Relaxed structures: P63/mmc Ru(10-11) on C2/c Bi2Se3O10(110)

5 cells of Ru(10-11) on 1 of Bi2Se3O10(110), with [1-543] along [001]; the film is strained by +4.7% and −4.7% in the plane and +0.5% along its normal. The learned potential PET-MAD placed the film on the substrate, for up to three pairs of terminations. DFT then relaxed up to 6 Å on each side of the interface, with the rest of the substrate held and the rest of the film rigid, and the same atoms of each slab alone.

The interface (12 Bi, 60 O, 60 Ru and 18 Se atoms), relaxed in r2SCAN+rVV10:
150
Lattice="8.0286 0 0 -3.0391 8.1587 0 0 0 46.08" pbc="T T F"
O 6.146 3.969 7.024
Se -0.945 5.338 7.446
O 0.618 4.829 7.643
O 3.277 4.721 8.302
Se 2.954 6.401 8.456
O 4.541 0.771 8.795
O -1.125 8.04 8.797
Bi 5.014 3.434 8.9
O 4.465 6.995 8.889
O -1.405 5.194 9.184
Se 3.075 0.798 9.522
O 2.668 2.402 9.529
O 7.117 2.332 9.581
O 2.061 6.279 9.942
Bi 1.12 4.25 10.097
Bi -2.169 6.79 10.613
O 4.739 4.762 10.902
O 3.025 0.241 11.082
Se 7.001 1.764 11.135
O 7.158 0.129 11.261
O 5.479 2.006 11.718
O -0.056 5.457 11.684
O 0.162 2.527 11.958
O 2.411 4.169 12.005
Se 4.007 4.433 12.444
Bi 1.799 7.69 12.523
O 3.907 6.107 12.963
Se -0.033 4.947 13.361
O -1.816 8.015 13.37
O 3.642 1.033 13.685
O -1.692 5.171 13.676
Se 1.983 1.257 14
O 0.728 6.347 13.992
O 6.072 0.097 14.399
Bi 5.097 6.66 14.816
Se 5.998 1.76 14.987
O 4.352 4.234 15.329
O -0.372 1.884 15.354
O 1.613 3.772 15.564
O 2.058 0.757 15.692
Se 2.982 4.407 16.239
O -1.118 5.97 16.282
O 2.897 6.05 16.438
O 5.237 1.45 16.491
Bi 1.083 7.642 16.739
Bi 0.867 1.933 17.229
O -0.946 3.525 17.53
O 4.742 8.125 17.477
O 3.068 3.605 17.686
Se -1.032 5.168 17.729
O 2.932 0.659 18.275
O 0.337 5.803 18.404
O 5.627 5.341 18.639
O 2.323 7.691 18.614
Se 3.981 7.815 18.981
Bi 4.882 2.915 19.152
O 6.946 1.319 19.569
Se 3.006 0.159 19.967
O 1.223 3.228 19.976
O 1.347 0.384 20.283
O 3.642 4.404 20.291
O 3.767 1.56 20.598
Se 1.983 4.628 20.607
O 6.072 3.468 21.005
Bi 0.128 1.852 21.432
Se 5.978 5.145 21.58
O -0.399 5.305 21.987
O 4.411 7.646 22.116
O 2.01 4.118 22.273
O 1.723 7.195 22.328
O 1.921 1.15 22.929
O 5.165 4.854 23.033
Se 3.063 7.84 23.047
O 6.032 1.333 23.162
Bi 4.167 2.828 23.266
Bi 0.86 5.328 23.817
O -0.491 3.608 24.258
O -0.932 6.927 24.297
Se 2.107 0.421 24.403
O 3.123 7.133 24.535
O 2.674 3.77 24.649
O 3.575 0.968 24.904
O 5.181 3.119 25.265
O 0.871 0.747 25.438
Se 6.798 3.267 25.752
Bi 5.03 6.483 26.026
Se 2.766 3.407 26.351
O -1.34 4.891 26.499
O 1.148 3.895 26.638
O 3.5 4.905 26.857
Ru -1.162 5.336 28.6
Ru 5.49 0.489 28.676
Ru 3.278 2.089 28.663
Ru 1.016 3.707 28.669
Ru 4.66 7.09 28.661
Ru -0.249 1.502 28.983
Ru 5.579 3.076 28.991
Ru 3.385 4.826 28.955
Ru 1.134 6.432 29.001
Ru -1.053 8.017 28.965
Ru -0.621 3.712 30.645
Ru 5.206 5.326 30.627
Ru 3.804 0.417 30.655
Ru 1.592 2.056 30.662
Ru 2.992 6.91 30.659
Ru 6.099 1.451 30.946
Ru 3.874 3.095 30.948
Ru 1.67 4.712 30.941
Ru -0.537 6.348 30.949
Ru -2.746 7.997 30.995
Ru 2.138 0.256 32.713
Ru -0.083 1.882 32.704
Ru 5.729 3.521 32.71
Ru 3.518 5.151 32.704
Ru 1.312 6.788 32.719
Ru -0.016 4.579 33.047
Ru -2.227 6.208 33.048
Ru 4.418 1.31 33.053
Ru 2.201 2.942 33.052
Ru 3.589 7.831 33.052
Ru 0.443 0.158 34.751
Ru 6.258 1.79 34.751
Ru 4.044 3.422 34.751
Ru 1.831 5.053 34.751
Ru -0.383 6.685 34.751
Ru 2.724 1.217 35.09
Ru 0.51 2.849 35.09
Ru 6.325 4.48 35.09
Ru 4.112 6.112 35.09
Ru 1.898 7.744 35.09
Ru 6.778 0.052 36.849
Ru 4.565 1.684 36.849
Ru 2.351 3.315 36.849
Ru 0.138 4.947 36.849
Ru -2.076 6.579 36.849
Ru 1.044 1.093 37.142
Ru 6.86 2.724 37.142
Ru 4.646 4.356 37.142
Ru 2.432 5.988 37.142
Ru 0.219 7.62 37.142
Ru 5.095 0.009 38.847
Ru 2.882 1.641 38.847
Ru 0.668 3.273 38.847
Ru -1.546 4.904 38.847
Ru 4.27 6.536 38.847
Ru 7.398 1.024 39.121
Ru 5.184 2.656 39.121
Ru 2.971 4.288 39.121
Ru 0.757 5.92 39.121
Ru -1.456 7.552 39.121

The slab of C2/c Bi2Se3O10(110) alone (12 Bi, 60 O and 18 Se atoms), relaxed in r2SCAN+rVV10:
90
Lattice="8.0286 0 0 -3.0391 8.1587 0 0 0 33.6" pbc="T T F"
O 6.146 3.969 6.838
Se -0.945 5.338 7.261
O 0.618 4.829 7.457
O 3.277 4.721 8.117
Se 2.954 6.401 8.271
O 4.541 0.771 8.61
O -1.125 8.04 8.611
Bi 5.014 3.434 8.714
O 4.465 6.995 8.703
O -1.405 5.194 8.998
Se 3.075 0.798 9.336
O 2.668 2.402 9.343
O 7.117 2.332 9.395
O 2.061 6.279 9.757
Bi 1.12 4.25 9.912
Bi -2.169 6.79 10.427
O 4.739 4.762 10.716
O 3.025 0.241 10.897
Se 7.001 1.764 10.95
O 7.158 0.129 11.076
O 5.479 2.006 11.533
O -0.056 5.457 11.499
O 0.162 2.527 11.773
O 2.411 4.169 11.82
Se 4.007 4.433 12.258
Bi 1.799 7.69 12.338
O 3.907 6.107 12.777
Se -0.033 4.947 13.175
O -1.816 8.015 13.184
O 3.642 1.033 13.499
O -1.692 5.171 13.491
Se 1.983 1.257 13.815
O 0.728 6.347 13.806
O 6.072 0.097 14.213
Bi 5.097 6.66 14.631
Se 5.998 1.76 14.801
O 4.352 4.234 15.143
O -0.372 1.884 15.168
O 1.613 3.772 15.379
O 2.058 0.757 15.507
Se 2.982 4.407 16.054
O -1.118 5.97 16.096
O 5.237 1.45 16.305
O 2.897 6.05 16.252
Bi 1.083 7.642 16.554
Bi 0.867 1.933 17.043
O -0.946 3.525 17.344
O 4.742 8.125 17.291
O 3.068 3.605 17.5
Se -1.032 5.168 17.543
O 2.932 0.659 18.09
O 0.337 5.803 18.218
O 2.323 7.691 18.428
O 5.627 5.341 18.453
Se 3.981 7.815 18.795
Bi 4.882 2.915 18.966
O 6.946 1.319 19.383
Se 3.006 0.159 19.782
O 1.223 3.228 19.79
O 1.347 0.384 20.097
O 3.642 4.404 20.106
O 3.767 1.56 20.413
Se 1.983 4.628 20.421
O 6.072 3.468 20.82
Bi 0.158 1.879 21.248
Se 5.97 5.145 21.334
O -0.463 5.42 21.771
O 1.797 7.031 21.817
O 4.51 7.566 22.034
O 2.002 4.106 22.096
O 5.859 1.27 22.521
Se 2.99 7.795 22.631
O 1.972 1.138 22.679
O 5.232 4.812 22.873
Bi 4.129 2.776 23.177
Bi 0.832 5.312 23.677
O -0.109 3.289 23.845
Se 1.909 0.608 24.248
O 2.879 7.22 24.182
O -0.694 7.174 24.275
O 3.375 4.378 24.608
O 0.432 0.644 24.944
O 5.527 2.545 24.891
Bi 4.961 6.12 24.894
O 3.041 1.561 24.977
Se -0.998 3.157 25.335
O -1.342 4.829 25.494
O 1.334 4.72 26.124
Se 2.894 4.222 26.343
O 3.819 5.594 26.761

The strained slab of P63/mmc Ru(10-11) alone (60 Ru atoms), relaxed in r2SCAN+rVV10:
60
Lattice="8.0286 0 0 -3.0391 8.1587 0 0 0 24" pbc="T T F"
Ru 5.498 0.59 6.784
Ru 3.285 2.222 6.784
Ru 1.071 3.854 6.783
Ru -1.142 5.486 6.784
Ru 4.673 7.117 6.783
Ru -0.227 1.583 7.076
Ru 5.588 3.216 7.076
Ru 3.375 4.847 7.076
Ru 1.161 6.479 7.076
Ru -1.052 8.111 7.076
Ru 3.808 0.507 8.757
Ru 1.595 2.138 8.757
Ru -0.619 3.77 8.757
Ru 5.196 5.402 8.757
Ru 2.983 7.034 8.757
Ru 6.099 1.527 9.051
Ru 3.886 3.159 9.051
Ru 1.672 4.79 9.051
Ru -0.541 6.422 9.051
Ru -2.755 8.054 9.051
Ru 2.134 0.344 10.81
Ru -0.08 1.976 10.81
Ru 5.735 3.608 10.81
Ru 3.522 5.239 10.81
Ru 1.308 6.871 10.81
Ru 4.413 1.405 11.152
Ru 2.199 3.037 11.152
Ru -0.014 4.668 11.152
Ru -2.228 6.3 11.152
Ru 3.587 7.932 11.152
Ru 0.44 0.247 12.851
Ru 6.255 1.879 12.851
Ru 4.041 3.51 12.851
Ru 1.828 5.142 12.851
Ru -0.386 6.774 12.851
Ru 2.721 1.306 13.19
Ru 0.508 2.937 13.19
Ru 6.323 4.569 13.19
Ru 4.109 6.201 13.19
Ru 1.896 7.832 13.19
Ru 6.775 0.141 14.95
Ru 4.562 1.772 14.95
Ru 2.348 3.404 14.95
Ru 0.135 5.036 14.95
Ru -2.079 6.667 14.95
Ru 1.042 1.181 15.243
Ru 6.857 2.813 15.243
Ru 4.643 4.445 15.243
Ru 2.43 6.077 15.243
Ru 0.216 7.708 15.243
Ru 5.092 0.098 16.948
Ru 2.879 1.73 16.948
Ru 0.665 3.361 16.948
Ru -1.548 4.993 16.948
Ru 4.267 6.625 16.948
Ru 7.395 1.113 17.222
Ru 5.181 2.745 17.222
Ru 2.968 4.377 17.222
Ru 0.754 6.008 17.222
Ru -1.459 7.64 17.222
